Relaxed crystal structures

LaYO2 (R-3m), relaxed in r2SCAN:
{"group": "R-3m", "cell": {"a": 3.857, "c": 19.501}, "sites": [["La", "3a", 0, 0, 0], ["Y", "3b", 0, 0, 0.5], ["O", "6c", 0, 0, 0.3886]]}

Y3CuO (Cmcm), relaxed in PBEsol:
{"group": "Cmcm", "cell": {"a": 3.56, "b": 11.881, "c": 9.276}, "sites": [["Y", "4c", 0, 0.0651, 0.25], ["Y", "8f", 0, 0.3706, 0.0622], ["Cu", "4c", 0, 0.7509, 0.25], ["O", "4a", 0, 0, 0]]}

CaYIn6 (P4/mmm), relaxed in r2SCAN:
{"group": "P4/mmm", "cell": {"a": 4.638, "c": 9.302}, "sites": [["Ca", "1a", 0, 0, 0], ["Y", "1b", 0, 0, 0.5], ["In", "1c", 0.5, 0.5, 0], ["In", "1d", 0.5, 0.5, 0.5], ["In", "4i", 0, 0.5, 0.2509]]}

Y4Mg3In (R-3m), relaxed in r2SCAN:
{"group": "R-3m", "cell": {"a": 5.357, "c": 26.298}, "sites": [["Y", "6c", 0, 0, 0.1257], ["Y", "6c", 0, 0, 0.3759], ["Mg", "3a", 0, 0, 0], ["Mg", "6c", 0, 0, 0.2532], ["In", "3b", 0, 0, 0.5]]}

Y4Mg3In (Im-3m), relaxed in r2SCAN:
{"group": "Im-3m", "cell": {"a": 7.577}, "sites": [["Y", "8c", 0.25, 0.25, 0.25], ["Mg", "6b", 0, 0.5, 0.5], ["In", "2a", 0, 0, 0]]}
